Relaxed crystal structures

FeOF (P21/c), relaxed in r2SCAN+U:
{"group": "P2_1/c", "cell": {"a": 6.072, "b": 4.688, "c": 5.603, "beta": 123.08}, "sites": [["Fe", "4e", 0.219, 0.0239, 0.9717], ["O", "4e", 0.0999, 0.1962, 0.192], ["F", "4e", 0.5946, 0.193, 0.1983]]}

FeOF (Cmcm), relaxed in r2SCAN+U:
{"group": "Cmcm", "cell": {"a": 5.673, "b": 8.801, "c": 5.911}, "sites": [["Fe", "4a", 0, 0, 0], ["Fe", "4c", 0, 0.3734, 0.25], ["O", "8g", 0.2685, 0.4878, 0.25], ["F", "8f", 0, 0.2303, 0.014]]}

Fe(OH)F2 (I41/amd), relaxed in r2SCAN+U:
{"group": "I4_1/amd", "origin": 2, "cell": {"a": 7.37, "c": 10.595}, "sites": [["Fe", "8c", 0, 0, 0], ["O", "8e", 0, 0.25, 0.0657], ["H", "8e", 0, 0.25, 0.1567], ["F", "16g", 0.185, 0.435, 0.875]]}

Fe2OF4·2H2O (Cmce), relaxed in r2SCAN+U:
{"group": "Cmce", "cell": {"a": 16.198, "b": 5.566, "c": 5.641}, "sites": [["Fe", "8d", 0.1091, 0, 0], ["O", "4a", 0, 0, 0], ["O", "8d", 0.2426, 0, 0], ["H", "16g", 0.2797, 0.1019, 0.9092], ["F", "16g", 0.1289, 0.2779, 0.226]]}

FeOF (P21/c), relaxed in r2SCAN+U:
{"group": "P2_1/c", "cell": {"a": 5.016, "b": 4.632, "c": 5.665, "beta": 91.18}, "sites": [["Fe", "4e", 0.219, 0.9737, 0.1666], ["O", "4e", 0.9183, 0.2257, 0.1109], ["F", "4e", 0.424, 0.2648, 0.3734]]}

FeOF (P21/c), relaxed in HSE06:
{"group": "P2_1/c", "cell": {"a": 5.049, "b": 4.84, "c": 6.109, "beta": 101.02}, "sites": [["Fe", "4e", 0.2096, 0.9154, 0.1872], ["O", "4e", 0.9217, 0.1914, 0.1151], ["F", "4e", 0.4533, 0.2018, 0.3234]]}

FeOF (Pbca), relaxed in r2SCAN+U:
{"group": "Pbca", "cell": {"a": 9.326, "b": 5.566, "c": 5.404}, "sites": [["Fe", "8c", 0.1097, 0.1066, 0.8549], ["O", "8c", 0.015, 0.1606, 0.169], ["F", "8c", 0.2327, 0.0921, 0.5265]]}

FeOF (Pbca), relaxed in r2SCAN+U:
{"group": "Pbca", "cell": {"a": 9.378, "b": 5.611, "c": 5.188}, "sites": [["Fe", "8c", 0.1498, 0.0997, 0.8779], ["O", "8c", 0.2309, 0.1208, 0.5417], ["F", "8c", 0.0075, 0.1416, 0.1858]]}
